Relaxed structures from a DFT study of the (50-52) twin boundary in WC-type WC

They can include metastable forms and reference structures, such as a clean host or a free molecule. Learned potentials proposed many of the starting structures, and made any amorphous part.

One form of the boundary (52 C and 52 W atoms), relaxed in r2SCAN:
104
Lattice="2.9127 0 0 0 15.0493 0 0 0 25.0424" pbc="T T T"
W 2.184 8.497 -0.001
C 0.728 10.13 0.277
W 0.728 14.691 0.517
C 2.184 1.257 0.893
W 2.184 5.809 1.028
C 0.728 7.42 1.285
W 0.728 12.036 1.412
C 2.184 13.658 1.773
W 2.184 3.144 2.043
W 0.728 9.34 2.306
C 0.728 4.747 2.353
C 2.184 10.989 2.623
W 2.184 0.485 2.956
C 0.728 2.095 3.355
W 0.728 6.646 3.359
C 2.184 8.257 3.551
W 2.184 12.927 3.822
C 0.728 14.545 4.154
W 0.728 3.968 4.433
W 2.184 10.157 4.552
C 2.184 5.585 4.801
C 0.728 11.781 4.929
W 0.728 1.279 5.493
W 2.184 7.63 5.584
C 2.184 2.934 5.869
C 0.728 9.18 5.893
W 2.184 11.856 6.575
W 0.728 5.572 6.774
C 0.728 10.263 6.865
C 2.184 3.964 6.968
W 2.184 14.472 7.332
C 0.728 12.906 7.738
W 0.728 8.259 7.919
C 2.184 6.62 8.073
W 2.184 2.045 8.163
C 0.728 0.439 8.583
W 0.728 10.928 8.866
W 2.184 4.699 9.136
C 2.184 9.309 9.17
C 0.728 3.088 9.449
W 0.728 13.61 9.759
C 2.184 11.99 10.108
W 2.184 7.38 10.193
C 0.728 5.752 10.439
W 0.728 1.215 10.623
C 2.184 14.651 10.997
W 2.184 10.077 11.207
W 0.728 3.872 11.541
C 0.728 8.456 11.479
C 2.184 2.26 11.877
W 2.184 12.747 12.154
W 0.728 6.552 12.521
C 0.728 11.138 12.482
C 2.184 4.919 12.799
W 2.184 0.358 13.038
C 0.728 13.792 13.414
W 0.728 9.241 13.549
C 2.184 7.63 13.806
W 2.184 3.013 13.933
C 0.728 1.391 14.294
W 0.728 11.905 14.564
W 2.184 5.709 14.827
C 2.184 10.302 14.874
C 0.728 4.06 15.144
W 0.728 14.564 15.478
W 2.184 8.404 15.881
C 2.184 12.954 15.876
C 0.728 6.792 16.073
W 0.728 2.122 16.343
C 2.184 0.505 16.675
W 2.184 11.081 16.954
W 0.728 4.892 17.073
C 0.728 9.464 17.322
C 2.184 3.268 17.451
W 2.184 13.77 18.015
W 0.728 7.419 18.105
C 2.184 5.869 18.414
C 0.728 12.116 18.39
W 0.728 3.193 19.096
W 2.184 9.477 19.295
C 2.184 4.786 19.386
C 0.728 11.085 19.489
W 0.728 0.578 19.854
C 2.184 2.143 20.26
W 2.184 6.79 20.44
C 0.728 8.429 20.594
W 0.728 13.004 20.684
C 2.184 14.61 21.104
W 2.184 4.121 21.387
C 0.728 5.74 21.691
W 0.728 10.351 21.657
C 2.184 11.962 21.971
W 2.184 1.439 22.28
C 0.728 3.059 22.629
W 0.728 7.669 22.714
C 2.184 9.297 22.96
W 2.184 13.835 23.144
C 0.728 0.398 23.518
W 0.728 4.973 23.728
C 2.184 6.593 24
W 2.184 11.177 24.062
C 0.728 12.789 24.399
W 0.728 2.302 24.675
C 2.184 3.911 25.003

One form of the boundary (50 C and 50 W atoms), relaxed in r2SCAN:
100
Lattice="2.9127 0 0 0 15.0493 0 0 0 24.5099" pbc="T T T"
W 2.184 8.551 0.076
C 0.728 10.16 0.35
W 0.728 14.723 0.495
C 2.184 1.296 0.859
W 2.184 5.869 1.073
C 0.728 7.492 1.354
W 0.728 12.052 1.419
C 2.184 13.706 1.741
W 2.184 3.184 2.01
C 0.728 4.802 2.35
W 0.728 9.4 2.448
C 2.184 11.069 2.616
W 2.184 0.511 2.912
C 0.728 2.117 3.299
W 0.728 6.712 3.433
C 2.184 8.257 3.524
W 2.184 12.927 3.783
C 0.728 14.583 4.107
W 0.728 3.969 4.362
C 2.184 5.607 4.739
C 0.728 12.13 4.934
W 0.728 1.318 5.383
W 2.184 8.971 5.393
C 2.184 2.963 5.777
W 2.184 11.602 6.278
W 0.728 5.717 6.487
C 0.728 10.011 6.578
C 2.184 4.072 6.785
W 2.184 14.384 7.068
C 0.728 12.789 7.445
W 0.728 8.215 7.706
W 2.184 2.02 7.92
C 2.184 6.61 7.872
C 0.728 0.383 8.298
W 0.728 10.868 8.621
W 2.184 4.69 8.892
C 2.184 9.253 8.951
C 0.728 3.072 9.2
W 0.728 13.557 9.475
C 2.184 11.933 9.837
W 2.184 7.338 9.996
C 0.728 5.723 10.224
W 0.728 1.178 10.352
C 2.184 14.609 10.709
W 2.184 10.022 10.97
W 0.728 3.844 11.3
C 0.728 8.403 11.269
C 2.184 2.227 11.615
W 2.184 12.704 11.871
C 0.728 11.084 12.214
W 0.728 6.498 12.331
C 2.184 4.89 12.605
W 2.184 0.326 12.75
C 0.728 13.754 13.114
W 0.728 9.18 13.328
C 2.184 7.558 13.609
W 2.184 2.997 13.674
C 0.728 1.343 13.996
W 0.728 11.866 14.265
C 2.184 10.247 14.605
W 2.184 5.65 14.703
C 0.728 3.98 14.871
W 0.728 14.538 15.167
C 2.184 12.932 15.554
W 2.184 8.338 15.688
C 0.728 6.792 15.779
W 0.728 2.122 16.038
C 2.184 0.466 16.362
W 2.184 11.08 16.617
C 0.728 9.442 16.994
C 2.184 2.919 17.189
W 0.728 6.078 17.648
W 2.184 13.732 17.638
C 0.728 12.086 18.032
W 0.728 3.447 18.533
W 2.184 9.332 18.742
C 2.184 5.039 18.833
C 0.728 10.977 19.04
W 0.728 0.666 19.323
C 2.184 2.26 19.7
W 2.184 6.834 19.961
C 0.728 8.439 20.127
W 0.728 13.03 20.175
C 2.184 14.667 20.553
W 2.184 4.181 20.876
W 0.728 10.36 21.147
C 0.728 5.797 21.206
C 2.184 11.977 21.455
W 2.184 1.493 21.73
C 0.728 3.117 22.092
W 0.728 7.711 22.251
C 2.184 9.326 22.479
W 2.184 13.871 22.607
C 0.728 0.441 22.964
W 0.728 5.027 23.225
C 2.184 6.646 23.524
W 2.184 11.205 23.555
C 0.728 12.823 23.87
W 0.728 2.345 24.126
C 2.184 3.965 24.469

One form of the boundary (52 C and 52 W atoms), relaxed in r2SCAN:
104
Lattice="2.9127 0 0 0 15.0493 0 0 0 25.3955" pbc="T T T"
W 0 12.894 0.122
C 1.456 14.504 0.426
W 1.456 3.992 0.552
C 0 5.625 0.886
W 0 10.228 1.08
C 1.456 11.848 1.407
W 1.456 1.34 1.54
C 0 2.933 1.821
W 0 7.543 2.024
C 1.456 9.178 2.335
W 1.456 13.737 2.518
C 0 0.312 2.842
W 0 4.821 2.888
C 1.456 6.452 3.251
W 1.456 11.064 3.488
C 0 12.68 3.827
W 0 2.215 3.943
C 1.456 3.778 4.079
W 1.456 8.421 4.369
C 0 10.06 4.722
W 0 14.565 4.863
C 1.456 1.16 5.244
W 1.456 5.503 5.238
C 0 7.218 5.389
W 0 11.951 5.914
C 1.456 13.59 6.295
W 0 1.254 6.992
C 0 5.641 7.009
W 1.456 7.373 6.961
C 1.456 14.697 7.312
W 1.456 10.039 7.598
C 0 8.49 8.022
W 0 3.864 8.078
C 1.456 2.269 8.286
W 1.456 12.724 8.455
C 0 11.103 8.818
W 0 6.513 9.122
W 1.456 0.34 9.399
C 1.456 4.872 9.368
C 0 13.779 9.732
W 0 9.228 10.007
C 1.456 7.584 10.343
W 1.456 2.994 10.432
C 0 1.382 10.71
W 0 11.897 10.876
C 1.456 10.28 11.228
W 1.456 5.665 11.43
C 0 4.041 11.72
W 0 14.556 11.83
C 1.456 12.956 12.146
W 1.456 8.359 12.36
C 0 6.732 12.679
W 0 2.155 12.82
C 1.456 0.545 13.124
W 1.456 11.057 13.25
C 0 9.424 13.583
W 0 4.822 13.777
C 1.456 3.201 14.104
W 1.456 13.709 14.238
C 0 12.117 14.519
W 0 7.506 14.721
C 1.456 5.871 15.033
W 1.456 1.313 15.215
C 0 14.737 15.54
W 0 10.228 15.586
C 1.456 8.598 15.949
W 1.456 3.985 16.185
C 0 2.369 16.525
W 0 12.834 16.641
C 1.456 11.272 16.777
W 1.456 6.628 17.067
C 0 4.989 17.42
W 0 0.484 17.561
W 1.456 9.546 17.935
C 1.456 13.889 17.942
C 0 7.832 18.087
W 0 3.098 18.611
C 1.456 1.46 18.992
W 1.456 7.676 19.659
C 0 9.408 19.707
W 0 13.795 19.69
C 1.456 0.353 20.01
W 1.456 5.011 20.295
C 0 6.559 20.72
W 0 11.185 20.776
C 1.456 12.781 20.984
W 1.456 2.325 21.153
C 0 3.946 21.516
W 0 8.537 21.82
C 1.456 10.177 22.066
W 1.456 14.709 22.096
C 0 1.27 22.43
W 0 5.821 22.704
C 1.456 7.465 23.041
W 1.456 12.056 23.129
C 0 13.667 23.408
W 0 3.153 23.574
C 1.456 4.77 23.925
W 1.456 9.384 24.127
C 0 11.008 24.418
W 0 0.493 24.528
C 1.456 2.094 24.843
W 1.456 6.691 25.058
C 0 8.317 25.377

One form of the boundary (102 C and 102 W atoms), relaxed in r2SCAN:
204
Lattice="5.8253 0 0 0 15.0493 0 0 0 24.841" pbc="T T T"
W 2.212 8.521 0.055
W 5.124 8.521 0.053
C 3.672 10.15 0.336
C 0.756 10.151 0.333
W 0.759 14.712 0.559
W 3.669 14.711 0.559
C 2.212 1.275 0.922
C 5.126 1.278 0.922
W 2.21 5.832 1.061
W 5.121 5.833 1.058
C 0.752 7.448 1.326
C 3.67 7.449 1.33
W 0.756 12.056 1.457
W 3.676 12.053 1.459
C 2.215 13.674 1.803
C 5.127 13.673 1.832
W 2.209 3.162 2.064
W 5.121 3.166 2.062
C 0.752 4.774 2.371
C 3.664 4.773 2.373
W 0.749 9.376 2.369
W 3.682 9.373 2.371
C 2.213 10.993 2.651
C 5.135 11.003 2.708
W 2.211 0.498 2.997
W 5.123 0.503 2.987
C 0.752 2.102 3.374
C 3.662 2.101 3.374
W 0.748 6.682 3.384
W 3.667 6.682 3.397
C 2.209 8.287 3.585
C 5.133 8.337 3.625
W 2.223 12.915 3.829
W 5.134 12.93 3.879
C 0.749 14.541 4.208
C 3.679 14.534 4.2
W 0.74 3.995 4.434
W 3.655 3.994 4.435
W 2.228 10.191 4.61
W 5.157 10.285 4.739
C 2.197 5.607 4.823
C 5.122 5.611 4.83
C 0.828 11.794 4.924
C 3.619 11.782 4.89
W 0.727 1.301 5.481
W 3.652 1.297 5.485
W 2.169 7.652 5.608
W 5.139 7.667 5.616
C 2.188 2.943 5.858
C 5.098 2.951 5.851
C 3.686 9.169 5.9
C 0.77 9.204 5.953
W 2.125 11.895 6.619
W 0.715 5.536 6.763
W 3.628 5.546 6.75
C 3.487 10.247 6.763
C 2.173 3.959 6.971
C 5.076 3.952 6.977
W 2.139 14.438 7.297
W 5.051 14.399 7.279
C 0.66 12.867 7.685
C 3.599 12.918 7.667
W 0.714 8.202 7.878
W 3.611 8.205 7.891
W 2.154 2.021 8.118
W 5.066 2.007 8.119
C 2.164 6.597 8.068
C 5.082 6.603 8.057
C 0.68 0.41 8.517
C 3.62 0.409 8.514
W 0.695 10.936 8.775
W 3.627 10.925 8.759
W 2.164 4.673 9.109
W 5.076 4.673 9.108
C 2.151 9.315 9.08
C 5.097 9.319 9.054
C 0.7 3.061 9.409
C 3.62 3.06 9.409
W 0.685 13.588 9.687
W 3.608 13.588 9.683
C 2.14 11.947 10.038
C 5.065 11.959 10.022
W 5.073 7.36 10.147
W 2.16 7.36 10.155
C 0.703 5.731 10.403
C 3.616 5.73 10.405
W 0.696 1.189 10.566
W 3.61 1.19 10.566
C 2.152 14.627 10.93
C 5.065 14.633 10.93
W 2.16 10.056 11.12
W 5.073 10.057 11.122
C 0.703 8.438 11.415
C 3.62 8.44 11.417
W 0.7 3.849 11.498
W 3.613 3.848 11.499
C 2.155 2.235 11.826
C 5.068 2.233 11.827
W 2.155 12.725 12.079
W 5.068 12.724 12.082
C 0.698 11.115 12.402
C 3.614 11.114 12.404
W 0.701 6.529 12.474
W 3.614 6.528 12.475
C 2.154 4.9 12.756
C 5.069 4.898 12.754
W 2.156 0.338 12.979
W 5.066 0.337 12.98
C 0.699 13.771 13.342
C 3.614 13.774 13.342
W 0.704 9.216 13.479
W 3.615 9.217 13.481
C 5.073 7.601 13.746
C 2.155 7.6 13.75
W 2.149 2.996 13.88
W 5.069 2.993 13.878
C 3.61 1.376 14.223
C 0.699 1.377 14.253
W 0.704 11.883 14.482
W 3.616 11.887 14.485
W 2.143 5.677 14.792
W 5.076 5.673 14.79
C 2.162 10.276 14.794
C 5.074 10.276 14.792
C 0.69 4.046 15.128
C 3.612 4.057 15.071
W 0.703 14.546 15.408
W 3.614 14.552 15.417
W 2.159 8.367 15.817
W 5.077 8.367 15.805
C 2.164 12.948 15.795
C 5.073 12.947 15.794
C 0.693 6.713 16.045
C 3.616 6.763 16.005
W 3.603 2.135 16.25
W 0.692 2.119 16.299
C 2.146 0.515 16.62
C 5.076 0.508 16.629
W 2.17 11.056 16.856
W 5.085 11.054 16.854
W 3.597 4.858 17.03
W 0.668 4.764 17.159
C 3.628 9.443 17.243
C 2.206 3.268 17.311
C 4.997 3.255 17.344
C 0.704 9.438 17.25
W 5.098 13.748 17.901
W 2.173 13.752 17.905
W 0.687 7.382 18.037
W 3.657 7.398 18.029
C 2.14 5.881 18.321
C 0.727 12.098 18.271
C 3.637 12.106 18.278
C 5.055 5.845 18.373
W 3.7 3.154 19.039
C 2.338 4.802 19.184
W 2.197 9.503 19.171
W 5.11 9.513 19.184
C 0.749 11.097 19.398
C 3.652 11.09 19.392
W 3.686 0.611 19.718
W 0.774 0.651 19.7
C 2.226 2.132 20.087
C 5.166 2.182 20.106
W 2.214 6.845 20.312
W 5.111 6.847 20.299
C 0.743 8.446 20.478
C 3.661 8.452 20.489
W 0.759 13.043 20.54
W 3.672 13.029 20.538
C 2.206 14.641 20.934
C 5.146 14.64 20.937
W 2.198 4.124 21.179
W 5.13 4.113 21.195
C 0.728 5.731 21.475
C 3.674 5.735 21.501
W 0.749 10.376 21.529
W 3.662 10.376 21.53
C 2.206 11.989 21.83
C 5.126 11.988 21.83
W 2.217 1.462 22.104
W 5.141 1.462 22.108
C 0.76 3.09 22.442
C 3.685 3.102 22.458
W 0.752 7.689 22.568
W 3.666 7.689 22.575
C 2.209 9.319 22.825
C 5.123 9.318 22.823
W 2.215 13.859 22.987
W 5.129 13.86 22.986
C 0.76 0.417 23.35
C 3.673 0.422 23.35
W 0.753 4.993 23.542
W 3.665 4.993 23.54
C 2.206 6.609 23.838
C 5.123 6.611 23.835
W 2.212 11.202 23.92
W 5.126 11.201 23.919
C 0.758 12.816 24.247
C 3.67 12.814 24.247
W 0.757 2.325 24.502
W 3.671 2.325 24.499
C 2.211 3.935 24.825
C 5.127 3.934 24.822

The cleaved cell (52 C and 52 W atoms, net moment 1 μB), relaxed in r2SCAN with forces of up to 0.11 eV/Å left:
104
Lattice="2.9127 0 0 0 15.0493 0 0 0 38.0424" pbc="T T F"
W 2.185 11.625 6.834
C 0.729 10.163 7.119
W 0.729 5.456 7.262
C 2.185 4.003 7.552
W 2.185 14.358 7.705
C 0.729 12.801 7.978
W 0.729 8.276 8.114
C 2.185 6.667 8.363
W 2.185 2.099 8.557
C 0.729 0.465 8.825
W 0.729 10.931 9.12
C 2.185 9.287 9.404
W 2.185 4.763 9.545
C 0.729 3.094 9.84
W 0.729 13.603 10.034
C 2.185 11.995 10.378
W 2.185 7.428 10.482
C 0.729 5.814 10.791
W 0.729 1.221 10.942
C 2.185 14.652 11.285
W 2.185 10.09 11.479
C 0.729 8.481 11.768
W 0.729 3.886 11.893
C 2.185 2.264 12.207
W 2.185 12.757 12.437
W 0.729 6.582 12.838
C 0.729 11.15 12.761
C 2.185 4.945 13.128
W 2.185 0.363 13.343
C 0.729 13.799 13.704
W 0.729 9.265 13.843
C 2.185 7.652 14.112
W 2.185 3.025 14.256
C 0.729 1.398 14.603
W 0.729 11.92 14.857
W 2.185 5.729 15.146
C 2.185 10.319 15.169
C 0.729 4.077 15.463
W 0.729 14.574 15.781
W 2.185 8.426 16.186
C 2.185 12.962 16.171
C 0.729 6.813 16.384
W 0.729 2.133 16.656
C 2.185 0.514 16.98
W 2.185 11.095 17.26
W 0.729 4.911 17.389
C 0.729 9.482 17.625
C 2.185 3.282 17.759
W 2.185 13.78 18.322
W 0.729 7.442 18.414
C 2.185 5.891 18.724
C 0.729 12.126 18.698
W 0.729 3.202 19.399
W 2.185 9.498 19.616
C 2.185 4.802 19.688
C 0.729 11.099 19.805
W 0.729 0.578 20.155
C 2.185 2.146 20.554
W 2.185 6.813 20.75
C 0.729 8.45 20.917
W 0.729 13.006 21.001
C 2.185 14.61 21.411
W 2.185 4.136 21.684
C 0.729 5.761 21.993
W 0.729 10.361 21.989
C 2.185 11.966 22.298
W 2.185 1.44 22.572
C 0.729 3.068 22.914
W 0.729 7.69 23.035
C 2.185 9.313 23.294
W 2.185 13.832 23.458
C 0.729 0.396 23.814
W 0.729 4.991 24.02
C 2.185 6.621 24.307
W 2.185 11.181 24.41
C 0.729 12.783 24.733
W 0.729 2.305 24.948
C 2.185 3.928 25.268
W 2.185 8.52 25.388
C 0.729 10.138 25.686
W 0.729 14.676 25.856
C 2.185 1.252 26.185
W 2.185 5.837 26.354
C 0.729 7.462 26.65
W 0.729 12.024 26.816
C 2.185 13.628 27.144
W 2.185 3.163 27.32
C 0.729 4.768 27.644
W 0.729 9.357 27.761
C 2.185 10.97 28.077
W 2.185 0.464 28.216
C 0.729 2.098 28.555
W 0.729 6.658 28.69
C 2.185 8.284 29.012
W 2.185 12.882 29.242
C 0.729 14.537 29.531
W 0.729 4.033 29.717
C 2.185 5.657 30.011
W 2.185 10.214 30.142
C 0.729 11.726 30.235
W 0.729 1.362 30.508
C 2.185 2.771 30.715
W 2.185 7.557 30.974
C 0.729 8.936 31.208
